Relaxed structures: Fm-3m KCl(110) on R-3m KPrO2(10-14)

3 cells of KCl(110) on 3 of KPrO2(10-14), with [1-1-2] along [20-2-1]; the film is strained by +1.2% and −1.9% in the plane and +0.1% along its normal. The learned potential PET-MAD placed the film on the substrate, for up to three pairs of terminations. DFT then relaxed up to 6 Å on each side of the interface, with the rest of the substrate held and the rest of the film rigid, and the same atoms of each slab alone.

The interface (27 Cl, 48 K, 42 O and 21 Pr atoms), relaxed in r2SCAN+rVV10:
138
Lattice="0 7.5 0 -10.9412 0 0 0 0 50.4" pbc="T T F"
K -10.937 4.317 6.988
K -7.289 4.317 6.988
K -3.642 4.317 6.988
O -9.12 6.493 7.099
O -5.473 6.493 7.099
O -1.826 6.493 7.099
Pr -7.297 0.465 7.166
Pr -3.65 0.465 7.166
Pr -0.003 0.465 7.166
O -9.119 2.133 7.354
O -5.472 2.133 7.354
O -1.825 2.133 7.354
O -7.293 0.746 9.516
O -3.646 0.746 9.516
O 0.001 0.746 9.516
Pr -9.121 2.377 9.723
Pr -5.474 2.377 9.723
Pr -1.827 2.377 9.723
K -9.115 6.088 9.779
K -5.468 6.088 9.779
K -1.821 6.088 9.779
O -7.295 3.954 9.966
O -3.647 3.954 9.966
O 0 3.954 9.966
O -9.118 2.56 12.218
O -5.471 2.56 12.218
O -1.824 2.56 12.218
K -7.294 0.406 12.407
K -3.647 0.406 12.407
K 0 0.406 12.407
Pr -7.294 4.156 12.407
Pr -3.647 4.156 12.407
Pr 0 4.156 12.407
O -9.118 5.753 12.596
O -5.471 5.753 12.596
O -1.824 5.753 12.596
O -7.294 4.333 14.832
O -3.647 4.333 14.832
O 0 4.333 14.832
K -9.118 2.18 15.021
K -5.471 2.18 15.021
K -1.824 2.18 15.021
Pr -9.118 5.93 15.021
Pr -5.471 5.93 15.021
Pr -1.824 5.93 15.021
O -7.294 0.026 15.21
O -3.647 0.026 15.21
O 0 0.026 15.21
O -9.118 6.107 17.445
O -5.471 6.107 17.445
O -1.824 6.107 17.445
Pr -7.294 0.203 17.634
Pr -3.647 0.203 17.634
Pr 0 0.203 17.634
K -7.294 3.953 17.634
K -3.647 3.953 17.634
K 0 3.953 17.634
O -9.118 1.8 17.823
O -5.471 1.8 17.823
O -1.824 1.8 17.823
O -10.931 0.36 20.075
O -7.287 0.377 20.067
O -3.662 0.376 20.073
K -5.448 5.71 20.158
Pr -9.122 1.942 20.265
Pr -5.459 1.94 20.288
Pr -1.83 1.961 20.279
K -9.153 5.734 20.278
K -1.798 5.736 20.307
O -7.29 3.597 20.432
O -3.65 3.566 20.482
O -0.005 3.572 20.548
O -9.046 2.142 22.595
O -1.895 2.113 22.618
Pr -7.27 3.843 22.704
O -5.452 5.317 22.717
O -5.481 2.167 22.79
K -3.701 7.48 22.816
Pr -0.021 3.652 22.897
Pr -3.639 3.847 22.857
K -10.807 7.489 22.999
K -7.324 7.462 23.001
O -1.758 5.311 23.094
O -9.162 5.178 23.184
Cl -10.912 1.987 25.643
K -1.817 6.486 25.616
K -5.488 1.758 25.726
Cl -3.727 4.148 25.883
K -9.05 4.543 25.869
Cl -7.229 6.888 26.006
Cl -3.57 0.472 27.818
K -9.175 0.64 27.918
K -1.791 2.986 27.921
Cl -7.28 3.067 27.918
K -5.442 5.536 28.002
Cl -0.035 5.583 27.951
K -5.45 1.77 30.099
Cl -0.003 1.803 30.174
K -9.11 4.307 30.152
Cl -3.622 4.264 30.168
Cl -7.308 6.81 30.164
K -1.831 6.792 30.151
K -9.114 0.539 32.35
Cl -3.643 0.539 32.35
Cl -7.291 3.039 32.35
K -1.82 3.039 32.35
Cl -10.938 5.539 32.35
K -5.467 5.539 32.35
Cl -10.938 1.789 34.559
K -5.467 1.789 34.559
K -9.114 4.289 34.559
Cl -3.643 4.289 34.559
Cl -7.291 6.789 34.559
K -1.82 6.789 34.559
K -9.114 0.539 36.767
Cl -3.643 0.539 36.767
Cl -7.291 3.039 36.767
K -1.82 3.039 36.767
Cl -10.938 5.539 36.767
K -5.467 5.539 36.767
Cl -10.938 1.789 38.976
K -5.467 1.789 38.976
K -9.114 4.289 38.976
Cl -3.643 4.289 38.976
Cl -7.291 6.789 38.976
K -1.82 6.789 38.976
K -9.108 0.543 41.216
Cl -3.642 0.547 41.209
Cl -7.289 3.047 41.209
K -1.814 3.043 41.216
Cl -10.936 5.547 41.209
K -5.461 5.543 41.216
Cl -10.934 1.788 43.349
K -5.471 1.792 43.299
K -9.118 4.292 43.299
Cl -3.64 4.288 43.349
Cl -7.287 6.788 43.349
K -1.824 6.792 43.299

The strained slab of Fm-3m KCl(110) alone (27 Cl and 27 K atoms), relaxed in r2SCAN+rVV10:
54
Lattice="0 7.5 0 -10.9412 0 0 0 0 30.72" pbc="T T F"
Cl -10.928 1.763 6.565
K -5.466 1.77 6.639
K -9.106 4.272 6.643
Cl -3.632 4.268 6.573
Cl -7.281 6.763 6.574
K -1.819 6.768 6.64
K -9.107 0.52 8.699
Cl -3.639 0.523 8.736
Cl -7.284 3.021 8.738
K -1.803 3.014 8.697
Cl -10.931 5.518 8.739
K -5.454 5.518 8.71
Cl -10.929 1.768 10.948
Cl -3.632 4.266 10.947
Cl -7.281 6.768 10.947
K -5.456 1.767 10.964
K -9.105 4.267 10.97
K -1.812 6.771 10.969
K -9.105 0.516 13.155
Cl -3.635 0.516 13.155
Cl -7.282 3.016 13.155
K -1.811 3.016 13.155
Cl -10.929 5.516 13.155
K -5.458 5.516 13.155
Cl -10.929 1.766 15.364
K -5.458 1.766 15.364
K -9.105 4.266 15.364
Cl -3.635 4.266 15.364
Cl -7.282 6.766 15.364
K -1.811 6.766 15.364
K -9.105 0.516 17.573
Cl -3.635 0.516 17.573
Cl -7.282 3.016 17.573
K -1.811 3.016 17.573
Cl -10.929 5.516 17.573
K -5.458 5.516 17.573
Cl -10.929 1.766 19.782
K -5.458 1.766 19.782
K -9.105 4.266 19.782
Cl -3.635 4.266 19.782
Cl -7.282 6.766 19.782
K -1.811 6.766 19.782
K -9.1 0.52 22.021
Cl -3.633 0.524 22.015
Cl -7.28 3.024 22.015
K -1.805 3.021 22.021
Cl -10.927 5.524 22.015
K -5.452 5.521 22.021
K -5.462 1.77 24.104
K -9.109 4.269 24.104
K -1.815 6.769 24.104
Cl -10.925 1.765 24.155
Cl -3.631 4.265 24.155
Cl -7.279 6.765 24.155
